Relaxed structures: Pm-3m ErMg(100) on Pnma NiSi(111)

8 cells of ErMg(100) on 3 of NiSi(111), with [001] along [10-1]; the film is strained by +4.0% and −2.5% in the plane and −0.4% along its normal. The learned potential PET-MAD placed the film on the substrate, for up to three pairs of terminations. DFT then relaxed up to 6 Å on each side of the interface, with the rest of the substrate held and the rest of the film rigid, and the same atoms of each slab alone.

The interface (32 Er, 32 Mg, 60 Ni and 60 Si atoms), relaxed in r2SCAN+rVV10:
184
Lattice="4.2806 6.2264 0 -14.0121 6.2264 0 0 0 40.32" pbc="T T F"
Si -3.016 2.707 7.01
Si -10.931 8.934 7.01
Si -4.833 8.934 7.01
Ni -1.384 1.145 7.202
Si -10.892 5.717 7.178
Si -4.794 5.717 7.178
Si 1.303 5.717 7.178
Si -13.231 6.461 7.19
Si -7.133 6.461 7.19
Si -1.036 6.461 7.19
Ni -9.298 7.371 7.202
Ni -3.2 7.371 7.202
Ni -8.671 4.868 7.451
Ni -2.573 4.868 7.451
Ni -10.488 11.094 7.451
Si -6.825 3.432 7.581
Si -0.727 3.432 7.581
Si -8.642 9.659 7.581
Ni -4.67 3.71 8.318
Ni 1.428 3.71 8.318
Ni -6.487 9.936 8.318
Ni -11.625 7.452 8.638
Ni -5.527 7.452 8.638
Ni 0.571 7.452 8.638
Si -1.451 1.576 9.382
Si -9.366 7.802 9.382
Si -3.268 7.802 9.382
Ni -13.772 6.249 9.55
Ni -7.674 6.249 9.55
Ni -1.576 6.249 9.55
Si -9.07 4.47 9.697
Si -2.973 4.47 9.697
Si -11.515 5.456 9.732
Si -5.417 5.456 9.732
Si 0.68 5.456 9.732
Si -10.887 10.696 9.697
Ni -6.819 3.718 9.948
Ni -0.721 3.718 9.948
Ni -8.636 9.944 9.948
Si 0.983 2.192 10.095
Si -6.931 8.418 10.095
Si -0.833 8.418 10.095
Ni -2.88 2.489 10.868
Ni -10.795 8.715 10.868
Ni -4.697 8.715 10.868
Ni -9.827 6.234 11.103
Ni -3.729 6.234 11.103
Ni 2.368 6.234 11.103
Si -13.677 6.536 11.83
Si -7.58 6.536 11.83
Si -1.482 6.536 11.83
Ni -5.871 5.009 12.041
Ni 0.227 5.009 12.041
Ni -7.688 11.235 12.041
Si -7.279 3.246 12.184
Si -1.182 3.246 12.184
Si -3.622 4.249 12.244
Si 2.475 4.249 12.244
Si -9.096 9.472 12.184
Si -5.439 10.476 12.244
Ni -5.031 2.486 12.387
Ni 1.067 2.486 12.387
Ni -6.848 8.712 12.387
Si -11.237 7.185 12.598
Si -5.139 7.185 12.598
Si 0.959 7.185 12.598
Ni -1.091 1.259 13.302
Ni -9.002 7.482 13.308
Ni -2.902 7.474 13.303
Ni -8.02 5.028 13.576
Ni -1.922 5.011 13.583
Ni -9.836 11.248 13.563
Si -11.872 5.302 14.341
Si -5.767 5.347 14.317
Si 0.297 5.321 14.379
Ni -4.084 3.786 14.511
Ni 2.022 3.778 14.566
Si -3.64 9.232 14.617
Ni -5.878 10.001 14.56
Si 0.587 2.025 14.689
Si -1.851 3.009 14.719
Si -1.196 8.217 14.706
Si -7.314 8.251 14.694
Si -9.749 9.24 14.675
Ni -11.167 7.478 14.877
Ni -5.053 7.476 14.882
Ni 1.039 7.476 14.949
Si 2.768 5.964 15.045
Si -9.421 5.98 15.101
Si -3.292 5.986 15.099
Ni -13.289 6.257 15.829
Ni -7.166 6.283 15.854
Ni -1.083 6.272 15.947
Ni -6.29 3.812 15.967
Ni -0.202 3.757 16.062
Ni -8.117 9.982 16.05
Si -4.032 4.194 16.762
Ni -4.176 8.911 16.819
Si -5.844 10.413 16.837
Si 2.057 4.179 16.857
Ni -10.266 8.909 16.913
Ni -2.299 2.678 17.028
Si -0.005 1.763 17.185
Si -8.057 8.005 17.18
Si -2.015 8.116 17.186
Ni 2.721 6.408 17.263
Si -11.626 7.148 17.269
Si -5.571 7.237 17.321
Ni -9.482 6.345 17.365
Ni -3.395 6.396 17.368
Si 0.558 7.232 17.412
Si -7.767 4.823 17.537
Si -1.753 4.795 17.695
Si -9.619 11.096 17.659
Ni -5.629 5.128 18.036
Ni 0.404 5.136 17.991
Ni -7.435 11.264 18.086
Ni -4.684 2.762 18.408
Ni -6.587 8.996 18.492
Ni 1.605 2.686 18.569
Er -9.54 8.919 19.54
Er -4.081 9.113 19.489
Er -0.887 2.809 19.608
Er -1.247 6.864 19.706
Er 2.063 5.328 19.797
Er -6.87 6.637 19.823
Er -3.769 4.716 19.852
Er -12.502 6.452 19.924
Mg -6.915 9.65 21.314
Mg -9.438 6.094 21.544
Mg -3.277 1.796 21.74
Mg 1.83 2.755 21.651
Mg -6.202 3.795 21.698
Mg -4.021 7.111 21.904
Mg -1.089 4.772 22.015
Mg -10.019 11.566 22.125
Er -6.702 6.674 23.511
Er -9.508 8.868 23.488
Er -0.683 2.011 23.601
Er -4.519 9.847 23.593
Er -3.696 4.383 23.678
Er 1.394 5.228 23.725
Er -11.709 5.963 23.668
Er -1.508 7.503 23.695
Mg -3.253 1.649 25.48
Mg -6.221 3.984 25.48
Mg -1.113 4.762 25.48
Mg -9.189 6.319 25.48
Mg -4.081 7.097 25.48
Mg -12.157 8.654 25.48
Mg -7.049 9.432 25.48
Mg -10.017 11.767 25.48
Er -0.699 2.038 27.346
Er -3.667 4.373 27.346
Er 1.441 5.151 27.346
Er -11.743 5.93 27.346
Er -6.635 6.708 27.346
Er -1.527 7.486 27.346
Er -9.603 9.043 27.346
Er -4.495 9.821 27.346
Mg -3.252 1.649 29.237
Mg -6.22 3.984 29.237
Mg -1.111 4.762 29.237
Mg -9.188 6.319 29.237
Mg -4.079 7.097 29.237
Mg -12.156 8.654 29.237
Mg -7.047 9.432 29.237
Mg -10.015 11.767 29.237
Er -0.699 2.037 31.171
Er -3.667 4.372 31.171
Er 1.441 5.15 31.171
Er -11.743 5.928 31.171
Er -6.635 6.706 31.171
Er -1.527 7.485 31.171
Er -9.603 9.041 31.171
Er -4.495 9.819 31.171
Mg -3.252 1.647 33.145
Mg -6.22 3.981 33.145
Mg -1.111 4.76 33.145
Mg -9.188 6.316 33.145
Mg -4.08 7.095 33.145
Mg -12.156 8.651 33.145
Mg -7.047 9.43 33.145
Mg -10.015 11.764 33.145

The strained slab of Pm-3m ErMg(100) alone (32 Er and 32 Mg atoms), relaxed in r2SCAN+rVV10:
64
Lattice="4.2806 6.2264 0 -14.0121 6.2264 0 0 0 26.88" pbc="T T F"
Er -0.739 2.055 6.915
Er -3.707 4.39 6.915
Er 1.401 5.168 6.915
Er -11.783 5.946 6.915
Er -6.675 6.724 6.915
Er -1.567 7.503 6.915
Er -9.643 9.059 6.915
Er -4.535 9.838 6.915
Mg -3.293 1.666 8.704
Mg -6.261 4 8.704
Mg -1.153 4.779 8.704
Mg -9.229 6.335 8.704
Mg -4.121 7.114 8.704
Mg -12.197 8.67 8.704
Mg -7.089 9.448 8.704
Mg -10.057 11.783 8.704
Er -0.739 2.055 10.567
Er -3.707 4.39 10.567
Er 1.401 5.168 10.567
Er -11.783 5.946 10.567
Er -6.675 6.725 10.567
Er -1.566 7.503 10.567
Er -9.643 9.06 10.567
Er -4.535 9.838 10.567
Mg -3.293 1.666 12.458
Mg -6.261 4.001 12.458
Mg -1.153 4.779 12.458
Mg -9.229 6.336 12.458
Mg -4.121 7.114 12.458
Mg -12.197 8.671 12.458
Mg -7.089 9.449 12.458
Mg -10.057 11.784 12.458
Er -0.739 2.055 14.324
Er -3.707 4.39 14.324
Er 1.401 5.168 14.324
Er -11.783 5.946 14.324
Er -6.675 6.725 14.324
Er -1.567 7.503 14.324
Er -9.643 9.06 14.324
Er -4.535 9.838 14.324
Mg -3.292 1.666 16.215
Mg -6.26 4.001 16.215
Mg -1.151 4.779 16.215
Mg -9.227 6.336 16.215
Mg -4.119 7.114 16.215
Mg -12.195 8.671 16.215
Mg -7.087 9.449 16.215
Mg -10.055 11.784 16.215
Er -0.739 2.053 18.15
Er -3.707 4.388 18.15
Er 1.401 5.167 18.15
Er -11.783 5.945 18.15
Er -6.675 6.723 18.15
Er -1.567 7.501 18.15
Er -9.643 9.058 18.15
Er -4.534 9.836 18.15
Mg -3.292 1.663 20.123
Mg -6.26 3.998 20.123
Mg -1.151 4.777 20.123
Mg -9.227 6.333 20.123
Mg -4.119 7.111 20.123
Mg -12.195 8.668 20.123
Mg -7.087 9.446 20.123
Mg -10.055 11.781 20.123

The interface (32 Er, 32 Mg, 60 Ni and 60 Si atoms), relaxed in r2SCAN+rVV10:
184
Lattice="4.2806 6.2264 0 -14.0121 6.2264 0 0 0 40.32" pbc="T T F"
Ni -4.497 3.507 6.76
Ni 1.601 3.507 6.76
Ni -6.314 9.733 6.76
Ni -11.343 7.321 7.156
Ni -5.246 7.321 7.156
Ni 0.852 7.321 7.156
Si -1.274 1.474 7.519
Si -9.189 7.7 7.519
Si -3.091 7.7 7.519
Si -11.433 5.252 7.819
Si -5.335 5.252 7.819
Si 0.762 5.252 7.819
Si -8.956 4.412 7.874
Si -2.858 4.412 7.874
Ni -13.59 6.112 7.887
Ni -7.493 6.112 7.887
Ni -1.395 6.112 7.887
Si -10.773 10.638 7.874
Ni -6.799 3.598 8.175
Ni -0.702 3.598 8.175
Ni -8.616 9.825 8.175
Si 1.026 2.068 8.311
Si -6.889 8.295 8.311
Si -0.791 8.295 8.311
Ni -2.786 2.448 9.112
Ni -10.7 8.675 9.112
Ni -4.603 8.675 9.112
Ni -9.802 6.184 9.24
Ni -3.705 6.184 9.24
Ni 2.393 6.184 9.24
Si -13.675 6.51 10.077
Si -7.578 6.51 10.077
Si -1.48 6.51 10.077
Ni -5.837 5.004 10.216
Ni 0.26 5.004 10.216
Ni -7.654 11.231 10.216
Si -7.235 3.248 10.412
Si -1.138 3.248 10.412
Si -3.593 4.221 10.405
Si 2.504 4.22 10.405
Si -9.052 9.474 10.412
Si -5.41 10.447 10.405
Ni -5.003 2.46 10.585
Ni 1.095 2.46 10.585
Ni -6.82 8.687 10.585
Si -11.204 7.143 10.775
Si -5.106 7.142 10.775
Si 0.991 7.143 10.775
Ni -1.069 1.246 11.531
Ni -8.983 7.473 11.531
Ni -2.886 7.473 11.531
Ni -8.005 4.987 11.799
Ni -1.907 4.987 11.799
Ni -9.822 11.213 11.799
Si -11.86 5.287 12.505
Si -5.763 5.287 12.505
Si 0.335 5.287 12.505
Ni -4.054 3.76 12.716
Ni 2.044 3.76 12.716
Ni -5.871 9.986 12.716
Si 0.635 1.997 12.859
Si -1.805 3 12.919
Si -7.279 8.223 12.859
Si -1.182 8.223 12.859
Si -9.72 9.226 12.919
Si -3.622 9.226 12.919
Ni -11.129 7.463 13.062
Ni -5.031 7.463 13.062
Ni 1.067 7.463 13.062
Si -9.438 5.927 13.275
Si -3.331 5.92 13.336
Si 2.767 5.919 13.274
Ni -13.255 6.239 14.036
Ni -7.177 6.226 13.976
Ni -1.078 6.242 13.991
Ni -0.067 3.781 14.238
Ni -6.195 3.759 14.255
Ni -8.045 10.022 14.265
Si -5.805 10.332 15.005
Ni -2.27 2.491 15.107
Si -4.015 4.045 15.097
Si 2.133 4.067 15.098
Ni -4.097 8.739 15.094
Si 0.024 1.789 15.344
Si -7.915 7.994 15.289
Ni -10.155 8.761 15.266
Si -5.453 6.901 15.385
Si -1.838 7.977 15.421
Ni -9.353 6.217 15.541
Ni 2.848 6.258 15.51
Si -11.592 7.015 15.475
Si 0.578 6.953 15.451
Ni -3.239 6.178 15.639
Si -1.482 4.699 15.687
Si -7.542 4.774 15.743
Si -9.43 10.948 15.883
Ni -6.193 8.75 16.641
Ni -7.161 11.25 16.638
Ni 0.73 4.982 16.75
Ni -5.32 5.016 16.765
Ni -4.475 2.51 16.86
Ni 1.637 2.538 16.851
Si -3.962 9.188 17.235
Si -2.274 2.915 17.288
Ni -0.516 1.433 17.523
Ni -8.402 7.545 17.454
Si -10.134 9.099 17.598
Ni -2.371 7.575 17.659
Si 2.599 5.78 17.79
Ni -1.668 5.131 17.866
Si -6.193 6.916 17.921
Ni -7.586 5.064 17.992
Si -9.726 5.742 18.001
Si 0.023 6.792 18.028
Si -12.17 6.876 18.11
Ni -9.274 11.214 18.194
Si -7.558 9.518 18.261
Si -3.792 5.965 18.36
Si -6.05 3.337 18.495
Si -0.279 3.491 18.534
Er 2.172 3.773 19.742
Er -3.435 3.215 19.773
Er -4.654 8.816 19.76
Er -9.093 7.801 20.036
Er -0.316 0.896 20.114
Er -1.616 6.541 20.223
Er -11.494 5.126 20.278
Er -6.069 5.535 20.269
Mg -0.66 3.718 21.75
Mg 1.256 6.645 21.819
Mg -6.011 2.928 22.018
Mg -8.826 5.144 22.059
Mg -11.816 7.734 22.075
Mg -6.734 8.397 22.109
Mg -9.738 10.58 22.06
Mg -3.823 6.062 22.213
Er -3.305 3.239 23.684
Er -0.425 0.954 23.784
Er 1.711 4.114 23.867
Er -6.366 5.62 23.947
Er -1.181 6.39 23.864
Er -9.294 7.919 23.858
Er -4.192 8.753 23.872
Er -7.166 11.115 23.884
Mg -5.919 2.9 25.7
Mg -0.811 3.679 25.7
Mg -8.887 5.235 25.7
Mg -3.779 6.013 25.7
Mg 1.329 6.792 25.7
Mg -11.855 7.57 25.7
Mg -6.747 8.348 25.7
Mg -9.715 10.683 25.7
Er -0.397 0.955 27.565
Er -3.365 3.289 27.565
Er 1.743 4.068 27.565
Er -6.333 5.624 27.565
Er -1.225 6.403 27.565
Er -9.301 7.959 27.565
Er -4.193 8.738 27.565
Er -7.161 11.072 27.565
Mg -5.918 2.9 29.457
Mg -0.81 3.679 29.457
Mg -8.886 5.235 29.457
Mg -3.778 6.013 29.457
Mg 1.331 6.792 29.457
Mg -11.854 7.57 29.457
Mg -6.746 8.348 29.457
Mg -9.713 10.683 29.457
Er -0.397 0.953 31.391
Er -3.365 3.288 31.391
Er 1.743 4.066 31.391
Er -6.333 5.623 31.391
Er -1.225 6.401 31.391
Er -9.301 7.958 31.391
Er -4.193 8.736 31.391
Er -7.161 11.071 31.391
Mg -5.918 2.898 33.364
Mg -0.81 3.676 33.364
Mg -8.886 5.233 33.364
Mg -3.778 6.011 33.364
Mg 1.331 6.789 33.364
Mg -11.854 7.568 33.364
Mg -6.745 8.346 33.364
Mg -9.713 10.681 33.364

The interface (32 Er, 32 Mg, 60 Ni and 60 Si atoms), relaxed in r2SCAN+rVV10:
184
Lattice="4.2806 6.2264 0 -14.0121 6.2264 0 0 0 40.32" pbc="T T F"
Ni -11.272 7.168 6.885
Ni -5.175 7.168 6.885
Ni 0.923 7.168 6.885
Si -1.191 1.406 7.174
Si -9.106 7.633 7.174
Si -3.008 7.633 7.174
Si -11.307 5.046 7.36
Si -5.209 5.046 7.36
Si 0.888 5.046 7.36
Si -8.976 4.424 7.503
Si -2.879 4.424 7.503
Ni -13.497 6.068 7.493
Ni -7.399 6.068 7.493
Ni -1.302 6.068 7.493
Si -10.793 10.65 7.503
Si 1.106 2.139 7.83
Ni -6.794 3.553 7.755
Ni -0.696 3.553 7.755
Si -6.808 8.365 7.83
Si -0.711 8.365 7.83
Ni -8.611 9.779 7.755
Ni -2.784 2.45 8.692
Ni -10.699 8.677 8.692
Ni -4.601 8.677 8.692
Ni -9.773 6.186 8.902
Ni -3.675 6.186 8.902
Ni 2.422 6.186 8.902
Si -13.656 6.534 9.652
Si -7.558 6.534 9.652
Si -1.461 6.534 9.652
Ni -5.838 5 9.799
Ni 0.259 5 9.799
Ni -7.655 11.226 9.799
Si -7.236 3.247 10.011
Si -1.139 3.247 10.011
Si -3.595 4.207 10.015
Si 2.502 4.207 10.015
Si -9.053 9.473 10.011
Si -5.412 10.433 10.015
Ni -5.005 2.459 10.183
Ni 1.093 2.459 10.183
Ni -6.822 8.685 10.183
Si -11.21 7.145 10.373
Si -5.112 7.145 10.373
Si 0.985 7.145 10.373
Ni -1.063 1.245 11.126
Ni -8.978 7.471 11.126
Ni -2.88 7.471 11.126
Ni -8.003 4.991 11.39
Ni -1.905 4.991 11.39
Ni -9.82 11.217 11.39
Si -11.86 5.287 12.097
Si -5.763 5.287 12.097
Si 0.335 5.287 12.097
Ni -4.054 3.76 12.308
Ni 2.044 3.76 12.308
Ni -5.871 9.986 12.308
Si 0.635 1.997 12.451
Si -1.805 3 12.511
Si -7.279 8.223 12.451
Si -1.182 8.223 12.451
Si -9.72 9.226 12.511
Si -3.622 9.226 12.511
Ni -11.129 7.463 12.654
Ni -5.031 7.463 12.654
Ni 1.067 7.463 12.654
Si -9.42 5.936 12.865
Si -3.322 5.936 12.865
Si 2.776 5.936 12.865
Ni -13.26 6.227 13.599
Ni -7.178 6.228 13.574
Ni -1.07 6.242 13.6
Ni -6.189 3.742 13.836
Ni -0.094 3.777 13.846
Ni -8.017 9.999 13.862
Si -3.962 4.051 14.649
Si 2.15 4.095 14.621
Si -5.801 10.326 14.624
Ni -10.189 8.744 14.72
Ni -4.087 8.735 14.741
Ni -2.25 2.501 14.776
Si 0.016 1.761 14.909
Si -5.461 6.944 14.944
Si -7.938 7.977 14.934
Si -11.563 6.936 15.02
Si 0.608 6.963 15.024
Si -1.822 7.979 15.036
Ni -3.238 6.214 15.15
Ni 2.868 6.232 15.137
Ni -9.325 6.21 15.175
Si -7.595 4.694 15.314
Si -1.488 4.724 15.355
Si -9.353 10.997 15.429
Ni -5.424 4.961 16.108
Ni 0.798 5.006 16.243
Ni 1.675 2.489 16.279
Ni -6.263 8.76 16.255
Ni -7.131 11.258 16.312
Ni -4.416 2.482 16.406
Si -10.018 9.119 16.909
Si -2.185 2.904 17.033
Si -3.991 9.096 16.963
Ni -0.459 1.377 17.121
Ni -8.332 7.567 17.19
Si -6.167 6.8 17.348
Ni -2.259 7.605 17.35
Si 2.49 5.91 17.548
Ni -1.427 5.024 17.573
Ni -7.602 5.05 17.554
Si -9.77 6.028 17.737
Si -0.013 6.749 17.684
Si -12.209 6.88 17.678
Ni -9.336 11.26 17.746
Si 0.155 3.412 17.91
Ni -3.764 4.363 17.869
Si -5.918 3.478 17.995
Si -7.683 9.52 18.029
Ni 2.402 3.767 18.197
Ni -5.561 10.139 18.199
Si -3.928 6.485 18.256
Er -3.566 2.669 19.626
Er -9.914 8.379 19.595
Er -0.236 1.196 19.807
Er -3.975 8.929 19.802
Er -6.069 5.6 19.886
Er 1.202 4.99 20.036
Er -11.578 5.242 19.958
Er -1.777 6.259 20.008
Mg -6.939 8.572 21.559
Mg -8.949 5.547 21.69
Mg -9.966 10.869 21.82
Mg -5.934 3.027 21.946
Mg -1.076 3.692 21.942
Mg -12.008 7.996 21.926
Mg -3.996 6.28 22.061
Mg 1.199 7.19 22.12
Er -9.406 8.202 23.641
Er -4.4 9.051 23.627
Er -7.298 11.324 23.631
Er -0.493 1.098 23.732
Er -6.552 5.854 23.715
Er -1.37 6.588 23.742
Er -3.535 3.626 23.824
Er 1.556 4.304 23.769
Mg -6.078 3.14 25.562
Mg -0.97 3.918 25.562
Mg -9.046 5.475 25.562
Mg -3.938 6.253 25.562
Mg 1.17 7.031 25.562
Mg -12.014 7.81 25.562
Mg -6.906 8.588 25.562
Mg -9.874 10.923 25.562
Er -0.556 1.194 27.428
Er -3.524 3.529 27.428
Er 1.584 4.307 27.428
Er -6.492 5.864 27.428
Er -1.384 6.642 27.428
Er -9.46 8.199 27.428
Er -4.352 8.977 27.428
Er -7.32 11.312 27.428
Mg -6.077 3.14 29.319
Mg -0.969 3.918 29.319
Mg -9.045 5.475 29.319
Mg -3.936 6.253 29.319
Mg 1.172 7.032 29.319
Mg -12.013 7.81 29.319
Mg -6.904 8.588 29.319
Mg -9.872 10.923 29.319
Er -0.556 1.193 31.253
Er -3.524 3.527 31.253
Er 1.584 4.306 31.253
Er -6.492 5.862 31.253
Er -1.384 6.641 31.253
Er -9.46 8.197 31.253
Er -4.352 8.976 31.253
Er -7.32 11.31 31.253
Mg -6.077 3.138 33.227
Mg -0.968 3.916 33.227
Mg -9.045 5.472 33.227
Mg -3.936 6.251 33.227
Mg 1.172 7.029 33.227
Mg -12.013 7.807 33.227
Mg -6.904 8.586 33.227
Mg -9.872 10.92 33.227
